Relaxed structures: F-43m BAs(110) on P42/m PdS(101)

4 cells of BAs(110) on 1 of PdS(101), with [1-10] along [010]; the film is strained by −3.4% and −4.6% in the plane and +1.4% along its normal. The learned potential PET-MAD placed the film on the substrate, for up to three pairs of terminations. DFT then relaxed up to 6 Å on each side of the interface, with the rest of the substrate held and the rest of the film rigid, and the same atoms of each slab alone.

The interface (56 As, 56 B, 40 Pd and 40 S atoms), relaxed in r2SCAN+rVV10:
192
Lattice="6.4478 0 0 0 9.2379 0 0 0 60.48" pbc="T T F"
S 1.896 0.77 7.079
S 1.381 5.468 7.115
Pd 1.665 7.708 7.134
Pd 3.033 4.193 8.143
Pd 0.052 1.607 8.162
S 5.175 7.109 8.782
S 4.441 2.472 8.869
Pd 6.396 5.137 8.945
Pd 3.271 0.489 8.977
S 1.225 3.232 9.204
S 2.019 7.823 9.325
Pd 3.462 6.207 10.159
Pd 6.432 8.526 10.207
S 5.219 4.881 10.939
S 4.454 0.266 10.972
Pd 4.763 2.59 11.193
Pd 1.666 2.892 11.479
S 1.25 0.599 11.712
S 1.991 5.206 11.7
Pd 0 6.159 12.488
Pd 3.022 8.502 12.523
S 5.201 2.306 13.473
S 4.464 6.93 13.478
Pd 0 0.355 13.642
Pd 3.224 4.974 13.642
S 1.984 3.019 13.806
S 1.247 7.643 13.811
Pd 3.426 1.447 14.762
Pd 0 3.79 14.796
S 5.201 0.136 15.588
S 4.464 4.76 15.593
Pd 4.787 7.084 15.806
Pd 1.661 7.366 16.095
S 1.984 0.452 16.309
S 1.247 5.075 16.314
Pd 0 1.421 17.105
Pd 3.022 3.765 17.14
S 4.464 2.192 18.095
S 5.201 6.807 18.09
Pd 3.224 0.237 18.259
Pd 0 4.856 18.259
S 1.247 2.905 18.429
S 1.984 7.52 18.424
Pd 3.426 5.947 19.379
Pd 0 8.29 19.414
S 4.464 0.022 20.21
S 5.201 4.637 20.205
Pd 4.787 2.346 20.424
Pd 1.661 2.628 20.713
S 1.247 0.338 20.931
S 1.984 4.952 20.926
Pd 0 5.922 21.723
Pd 3.022 8.265 21.757
S 5.201 2.069 22.708
S 4.464 6.693 22.712
Pd 0 0.118 22.877
Pd 3.224 4.737 22.877
S 1.984 2.782 23.041
S 1.247 7.406 23.046
Pd 3.426 1.21 23.996
Pd 0 3.553 24.031
S 4.48 4.514 24.79
S 5.181 9.115 24.842
Pd 4.724 6.804 25.085
Pd 1.559 7.176 25.35
S 1.964 0.223 25.52
S 1.192 4.878 25.553
Pd 2.986 3.463 26.171
Pd 6.429 1.171 26.352
S 4.407 1.877 27.225
S 4.997 6.423 27.411
Pd 3.039 0.036 27.55
Pd 0.045 4.59 27.572
S 1.371 2.729 27.666
S 1.662 7.428 27.709
Pd 6.155 8.231 28.816
Pd 3.382 3.342 28.929
Pd 3.119 5.987 28.884
S 5.571 3.967 29.577
S 4.036 8.851 29.642
As 1.335 1.39 30.661
As 1.587 6.204 30.746
B 6.357 7.299 30.696
B 2.943 2.609 30.845
B 6.163 2.639 30.798
As 4.739 6.121 30.913
B 3.26 7.493 30.893
As 4.544 1.447 31.039
B 1.414 0.424 32.53
As 3.04 3.802 32.526
B 1.467 5.035 32.495
As 6.296 8.402 32.527
As 6.288 3.791 32.556
B 4.674 4.973 32.587
B 4.68 0.349 32.697
As 3.043 8.475 32.661
As 1.442 1.497 34.276
As 4.685 1.531 34.325
B 3.05 2.692 34.272
B 6.303 2.706 34.291
As 1.436 6.097 34.268
As 4.665 6.116 34.284
B 3.039 7.288 34.299
B 6.283 7.293 34.267
B 1.445 0.378 35.996
B 4.669 0.378 35.996
As 3.057 3.809 35.996
As 6.281 3.809 35.996
B 1.445 4.997 35.996
B 4.669 4.997 35.996
As 3.057 8.428 35.996
As 6.281 8.428 35.996
As 1.446 1.499 37.709
As 4.669 1.499 37.709
B 3.057 2.688 37.709
B 6.281 2.688 37.709
As 1.446 6.118 37.709
As 4.669 6.118 37.709
B 3.057 7.307 37.709
B 6.281 7.307 37.709
B 1.445 0.378 39.422
B 4.669 0.378 39.422
As 3.057 3.809 39.422
As 6.281 3.809 39.422
B 1.445 4.997 39.422
B 4.669 4.997 39.422
As 3.057 8.428 39.422
As 6.281 8.428 39.422
As 1.446 1.499 41.135
As 4.669 1.499 41.135
B 3.057 2.688 41.135
B 6.281 2.688 41.135
As 1.446 6.118 41.135
As 4.669 6.118 41.135
B 3.057 7.307 41.135
B 6.281 7.307 41.135
B 1.445 0.378 42.848
B 4.669 0.378 42.848
As 3.057 3.809 42.848
As 6.281 3.809 42.848
B 1.445 4.997 42.848
B 4.669 4.997 42.848
As 3.057 8.428 42.848
As 6.281 8.428 42.848
As 1.446 1.499 44.561
As 4.669 1.499 44.561
B 3.057 2.688 44.561
B 6.281 2.688 44.561
As 1.446 6.118 44.561
As 4.669 6.118 44.561
B 3.057 7.307 44.561
B 6.281 7.307 44.561
B 1.445 0.378 46.274
B 4.669 0.378 46.274
As 3.057 3.809 46.274
As 6.281 3.809 46.274
B 1.445 4.997 46.274
B 4.669 4.997 46.274
As 3.057 8.428 46.274
As 6.281 8.428 46.274
As 1.446 1.499 47.987
As 4.669 1.499 47.987
B 3.057 2.688 47.987
B 6.281 2.688 47.987
As 1.446 6.118 47.987
As 4.669 6.118 47.987
B 3.057 7.307 47.987
B 6.281 7.307 47.987
B 1.449 0.377 49.679
B 4.673 0.377 49.679
As 3.061 3.801 49.707
As 6.285 3.801 49.707
B 1.449 4.996 49.679
B 4.673 4.996 49.679
As 3.061 8.42 49.707
As 6.285 8.42 49.707
As 1.448 1.493 51.407
As 4.672 1.493 51.407
B 3.06 2.68 51.443
B 6.284 2.68 51.443
As 1.448 6.112 51.407
As 4.672 6.112 51.407
B 3.06 7.298 51.443
B 6.284 7.298 51.443
B 1.447 0.064 52.776
B 4.671 0.064 52.776
B 1.447 4.683 52.776
B 4.671 4.683 52.776
As 3.059 3.674 53.352
As 6.283 3.674 53.352
As 3.059 8.293 53.352
As 6.283 8.293 53.352

The strained slab of F-43m BAs(110) alone (56 As and 56 B atoms), relaxed in r2SCAN+rVV10:
112
Lattice="6.4478 0 0 0 9.2379 0 0 0 35.84" pbc="T T F"
As 1.892 1.03 6.545
As 5.116 1.03 6.545
As 1.892 5.649 6.545
As 5.116 5.649 6.545
B 0.28 2.041 7.128
B 3.504 2.041 7.129
B 0.28 6.66 7.128
B 3.504 6.66 7.128
B 1.892 0.05 8.473
B 5.115 0.05 8.473
As 0.28 3.483 8.501
As 3.503 3.483 8.501
B 1.892 4.669 8.473
B 5.115 4.669 8.473
As 0.28 8.102 8.501
As 3.503 8.102 8.501
As 1.89 1.172 10.197
As 5.114 1.172 10.197
B 0.278 2.359 10.23
B 3.502 2.359 10.23
As 1.89 5.791 10.197
As 5.114 5.791 10.197
B 0.278 6.978 10.23
B 3.502 6.978 10.23
B 1.889 0.058 11.924
B 5.113 0.058 11.924
As 0.277 3.488 11.924
As 3.501 3.488 11.924
B 1.889 4.677 11.924
B 5.113 4.677 11.924
As 0.277 8.107 11.924
As 3.501 8.107 11.924
As 1.889 1.179 13.637
As 5.113 1.179 13.637
B 0.277 2.367 13.637
B 3.501 2.367 13.637
As 1.889 5.798 13.637
As 5.113 5.798 13.637
B 0.277 6.986 13.637
B 3.501 6.986 13.637
As 0.277 3.488 15.35
As 3.501 3.488 15.35
As 0.277 8.107 15.35
As 3.501 8.107 15.35
B 1.889 0.058 15.35
B 5.113 0.058 15.35
B 1.889 4.677 15.35
B 5.113 4.677 15.35
As 1.889 1.179 17.063
As 5.113 1.179 17.063
B 0.277 2.367 17.063
B 3.501 2.367 17.063
As 1.889 5.798 17.063
As 5.113 5.798 17.063
B 0.277 6.986 17.063
B 3.501 6.986 17.063
B 1.889 0.058 18.776
B 5.113 0.058 18.776
As 0.277 3.488 18.776
As 3.501 3.488 18.776
B 1.889 4.677 18.776
B 5.113 4.677 18.776
As 0.277 8.107 18.776
As 3.501 8.107 18.776
As 1.889 1.179 20.489
As 5.113 1.179 20.489
B 0.277 2.367 20.489
B 3.501 2.367 20.489
As 1.889 5.798 20.489
As 5.113 5.798 20.489
B 0.277 6.986 20.489
B 3.501 6.986 20.489
B 1.889 0.058 22.202
B 5.113 0.058 22.202
As 0.277 3.488 22.202
As 3.501 3.488 22.202
B 1.889 4.677 22.202
B 5.113 4.677 22.202
As 0.277 8.107 22.202
As 3.501 8.107 22.202
As 1.889 1.179 23.915
As 5.113 1.179 23.915
B 0.277 2.367 23.915
B 3.501 2.367 23.915
As 1.889 5.798 23.915
As 5.113 5.798 23.915
B 0.277 6.986 23.915
B 3.501 6.986 23.915
B 1.893 0.056 25.607
B 5.117 0.056 25.607
As 0.281 3.481 25.635
As 3.505 3.481 25.635
B 1.893 4.675 25.607
B 5.117 4.675 25.607
As 0.281 8.1 25.635
As 3.505 8.1 25.635
As 1.892 1.172 27.335
As 5.116 1.172 27.335
As 1.892 5.791 27.335
As 5.116 5.791 27.335
B 0.28 2.359 27.371
B 3.504 2.359 27.371
B 0.28 6.978 27.371
B 3.504 6.978 27.371
B 1.891 4.362 28.703
B 5.114 4.362 28.703
B 1.891 8.981 28.703
B 5.114 8.981 28.703
As 0.279 3.354 29.28
As 3.503 3.354 29.28
As 0.279 7.973 29.28
As 3.503 7.973 29.28

The interface (56 As, 56 B, 40 Pd and 40 S atoms), relaxed in r2SCAN+rVV10:
192
Lattice="6.4478 0 0 0 9.2379 0 0 0 60.48" pbc="T T F"
S 4.444 3.165 6.555
S 1.29 2.701 6.747
Pd 2.683 4.345 7.49
Pd 3.212 1.662 7.875
Pd 6.192 4.043 7.872
S 5.13 0.499 8.542
S 4.391 5.277 8.735
Pd 4.626 7.566 8.987
Pd 1.608 7.619 9.236
S 1.228 5.336 9.268
S 1.868 0.654 9.404
Pd 6.355 1.709 10.119
Pd 2.976 4.091 10.284
S 4.401 2.461 11.161
S 5.215 7.052 11.164
Pd 3.186 0.486 11.33
Pd 6.428 5.062 11.288
S 1.209 3.124 11.499
S 1.985 7.767 11.529
Pd 3.426 6.184 12.437
Pd 0 8.527 12.471
S 4.464 0.26 13.268
S 5.201 4.874 13.263
Pd 4.787 2.583 13.481
Pd 1.661 2.865 13.77
S 1.247 0.575 13.989
S 1.984 5.189 13.984
Pd 0 6.159 14.78
Pd 3.022 8.502 14.815
S 5.201 2.306 15.765
S 4.464 6.93 15.77
Pd 0 0.355 15.934
Pd 3.224 4.974 15.934
S 1.984 3.019 16.099
S 1.247 7.643 16.104
Pd 3.426 1.447 17.054
Pd 0 3.79 17.089
S 5.201 0.136 17.88
S 4.464 4.76 17.885
Pd 4.787 7.084 18.098
Pd 1.661 7.366 18.388
S 1.984 0.452 18.601
S 1.247 5.075 18.606
Pd 0 1.421 19.398
Pd 3.022 3.765 19.432
S 4.464 2.192 20.387
S 5.201 6.807 20.383
Pd 3.224 0.237 20.552
Pd 0 4.856 20.552
S 1.247 2.905 20.721
S 1.984 7.52 20.716
Pd 3.426 5.947 21.671
Pd 0 8.29 21.706
S 4.464 0.022 22.502
S 5.201 4.637 22.498
Pd 4.787 2.346 22.716
Pd 1.661 2.628 23.005
S 1.247 0.338 23.224
S 1.984 4.952 23.219
Pd 0 5.922 24.015
Pd 3.022 8.265 24.05
S 5.15 2.103 25.005
S 4.448 6.657 24.966
Pd 6.399 0.14 25.147
Pd 3.199 4.725 25.199
S 1.929 2.788 25.342
S 1.216 7.444 25.299
Pd 3.359 1.206 26.275
Pd 6.419 3.571 26.358
S 5.078 9.087 27.04
S 4.457 4.564 27.245
Pd 4.687 6.859 27.265
Pd 1.675 7.141 27.517
S 1.991 0.115 27.81
S 1.261 4.898 27.855
Pd 6.423 1.059 28.455
Pd 3.002 3.61 28.822
Pd 6.045 3.891 29.198
S 4.602 2.156 29.676
S 1.328 2.351 29.826
As 2.911 5.061 31.229
As 2.926 0.136 31.328
As 6.164 0.15 31.344
As 6.121 5.106 31.345
B 4.534 1.433 31.401
B 1.318 1.455 31.445
B 1.323 6.066 31.784
B 4.487 6.083 31.789
As 1.315 2.699 33.089
As 4.521 2.689 33.052
B 2.919 3.915 33.091
B 6.135 3.888 33.099
B 2.913 8.567 33.202
B 6.142 8.553 33.209
As 1.308 7.386 33.256
As 4.523 7.393 33.261
As 2.914 0.448 34.888
As 6.138 0.45 34.885
B 1.304 1.637 34.865
B 4.524 1.637 34.85
As 2.917 5.012 34.851
As 6.136 5.013 34.853
B 1.303 6.194 34.907
B 4.525 6.199 34.909
As 1.302 2.735 36.587
As 4.526 2.735 36.587
B 2.914 3.923 36.587
B 6.138 3.923 36.587
As 1.302 7.354 36.587
As 4.526 7.354 36.587
B 2.914 8.542 36.587
B 6.138 8.542 36.587
As 2.914 0.425 38.3
As 6.138 0.425 38.3
B 1.302 1.614 38.3
B 4.526 1.614 38.3
As 2.914 5.044 38.3
As 6.138 5.044 38.3
B 1.302 6.233 38.3
B 4.526 6.233 38.3
As 1.302 2.735 40.013
As 4.526 2.735 40.013
B 2.914 3.923 40.013
B 6.138 3.923 40.013
As 1.302 7.354 40.013
As 4.526 7.354 40.013
B 2.914 8.542 40.013
B 6.138 8.542 40.013
As 2.914 0.425 41.726
As 6.138 0.425 41.726
B 1.302 1.614 41.726
B 4.526 1.614 41.726
As 2.914 5.044 41.726
As 6.138 5.044 41.726
B 1.302 6.233 41.726
B 4.526 6.233 41.726
As 1.302 2.735 43.439
As 4.526 2.735 43.439
B 2.914 3.923 43.439
B 6.138 3.923 43.439
As 1.302 7.354 43.439
As 4.526 7.354 43.439
B 2.914 8.542 43.439
B 6.138 8.542 43.439
As 2.914 0.425 45.152
As 6.138 0.425 45.152
B 1.302 1.614 45.152
B 4.526 1.614 45.152
As 2.914 5.044 45.152
As 6.138 5.044 45.152
B 1.302 6.233 45.152
B 4.526 6.233 45.152
As 1.302 2.735 46.865
As 4.526 2.735 46.865
B 2.914 3.923 46.865
B 6.138 3.923 46.865
As 1.302 7.354 46.865
As 4.526 7.354 46.865
B 2.914 8.542 46.865
B 6.138 8.542 46.865
As 2.914 0.425 48.578
As 6.138 0.425 48.578
B 1.302 1.614 48.578
B 4.526 1.614 48.578
As 2.914 5.044 48.578
As 6.138 5.044 48.578
B 1.302 6.233 48.578
B 4.526 6.233 48.578
As 1.306 2.728 50.298
As 4.53 2.728 50.298
B 2.918 3.922 50.27
B 6.142 3.922 50.27
As 1.306 7.347 50.298
As 4.53 7.347 50.298
B 2.918 8.541 50.27
B 6.142 8.541 50.27
As 2.917 0.419 51.998
As 6.141 0.419 51.998
B 1.305 1.605 52.034
B 4.529 1.605 52.034
As 2.917 5.038 51.998
As 6.141 5.038 51.998
B 1.305 6.224 52.034
B 4.529 6.224 52.034
B 2.916 3.609 53.367
B 6.139 3.609 53.367
B 2.916 8.227 53.367
B 6.139 8.227 53.367
As 1.304 2.6 53.944
As 4.528 2.6 53.944
As 1.304 7.219 53.944
As 4.528 7.219 53.944
